Computed properties of In5As3O3 (Pmm2)

This crystal was derived from In5As3S3 (Pmm2; itself a constructed crystal) by replacing S by O.

We optimised the atoms and lattice with plane-wave r2SCAN in our DFT code, keeping the symmetry. For comparison we relaxed it with PBEsol (our DFT code) and the machine-learned potential SevenNet-l3i5.

Computing times, on virtual CPUs of a shared Intel Xeon server
Method | k-points | One run
r2SCAN (our DFT code) | 6×2×5 | 2.5 min on 2 CPUs
PBEsol (our DFT code) | 6×2×5 | 2 min on 1 CPU
HSE06 (VASP) | 4×1×3 | not given
SevenNet-l3i5 | n/a | 1.6 s on 1 CPU
One run is the wall time to compute the 11-atom cell from scratch, at fixed geometry with those k-points, plus any analysis of its bands, orbitals and charges, which differs between methods.

An atom moved by 1.0 Å as the cell relaxed, so its bonds may not be those that it was built with.

The crystal is orthorhombic (Pmm2). Its primitive cell in JSON:
{"lattice_angstrom": [[3.9713, 0.0, 0.0], [0.0, 12.0457, 0.0], [0.0, 0.0, 5.8739]], "species": ["O", "O", "O", "As", "As", "As", "In", "In", "In", "In", "In"], "fractional": [[0.0, 0.5, 0.9676], [0.5, 0.3113, 0.2216], [0.5, 0.6887, 0.2216], [0.5, 0.0, 0.2445], [0.0, 0.1932, 0.7509], [0.0, 0.8068, 0.7509], [0.0, 0.0, 0.9587], [0.0, 0.3455, 0.0759], [0.0, 0.6545, 0.0759], [0.5, 0.1881, 0.471], [0.5, 0.8119, 0.471]]}

Property | r2SCAN | PBEsol | SevenNet-l3i5
Formation energy (eV/atom) | −0.768 | −0.597 | −0.612
Volume per atom (Å³) | 25.54 | 25.30 | 26.55
Bulk modulus (GPa) | n/a | 47 | 34
Shear modulus (GPa) | n/a | 15 | 13
Debye temperature from elasticity (K) | n/a | 199 | 183

It has no band gap in r2SCAN. The hybrid HSE12 in our DFT code has no result, as its electronic state failed the program's own checks.

At 0 K, r2SCAN finds no imaginary vibration at the zone centre.